Relaxed point defects in GeCdIn2N4 (I-42m)

Each is one defect in a periodic cell, named by the atoms that it adds and removes. Nearby atoms may have rearranged, and its site needn't be the most stable one. Unless it was free, the lattice is the bulk crystal's, which may come from another functional.

In in place of one Ge atom (Cd8Ge7In17N32, charge -1), relaxed in r2SCAN:
64
Lattice="-9.9396 0 0 0 -9.9396 0 -4.9698 -4.9698 9.2714" pbc="T T T"
In -0.003 -9.938 0.002
Cd -2.505 -7.435 0.014
Ge -4.969 -4.969 0.002
Ge 0 -4.97 0.001
Cd -7.438 -2.502 0.011
Ge -4.97 -0.001 0.001
N -3.907 -8.862 1.114
N -6.04 -6.038 1.102
N -1.078 -6.034 1.115
N -8.862 -3.903 1.113
N -3.901 -3.899 1.103
N -6.037 -1.078 1.113
N -8.73 -8.726 1.223
N -1.215 -1.212 1.222
In -4.976 -7.447 2.324
In -7.448 -4.974 2.324
In -2.492 -4.964 2.325
In -9.959 -2.519 2.35
In -4.965 -2.492 2.325
In -2.521 -9.959 2.351
In -7.421 -9.921 2.35
In -9.92 -7.419 2.352
N -8.53 -11.35 3.517
N -11.351 -8.529 3.514
N -3.567 -6.373 3.543
N -6.374 -3.566 3.544
N -3.594 -11.367 3.578
N -6.35 -8.51 3.574
N -8.513 -6.345 3.577
N -11.369 -3.59 3.575
Cd -9.94 -9.938 4.601
Cd -4.972 -9.937 4.631
Ge -2.478 -7.463 4.623
Cd -9.942 -4.968 4.632
Ge -7.461 -2.479 4.624
Ge -12.432 -12.432 4.653
Ge -7.447 -7.447 4.651
Cd -4.97 -4.97 4.664
N -11.342 -11.342 5.729
N -6.398 -11.314 5.696
N -3.545 -8.563 5.696
N -8.538 -8.537 5.728
N -11.316 -6.397 5.695
N -8.565 -3.544 5.697
N -6.379 -6.379 5.757
N -3.562 -3.56 5.758
In -9.934 -12.418 6.948
In -4.99 -12.389 6.92
In -12.418 -9.934 6.946
In -7.463 -9.945 6.947
In -9.945 -7.462 6.946
In -4.949 -7.487 6.923
In -12.391 -4.992 6.921
In -7.49 -4.952 6.921
N -6.183 -13.697 8.049
N -13.702 -6.177 8.052
N -11.004 -13.833 8.157
N -13.833 -11.003 8.158
N -8.873 -11.007 8.17
N -11.008 -8.871 8.169
N -6.046 -8.877 8.157
N -8.877 -6.047 8.158
Cd -12.407 -12.407 9.251
Cd -7.474 -7.474 9.25
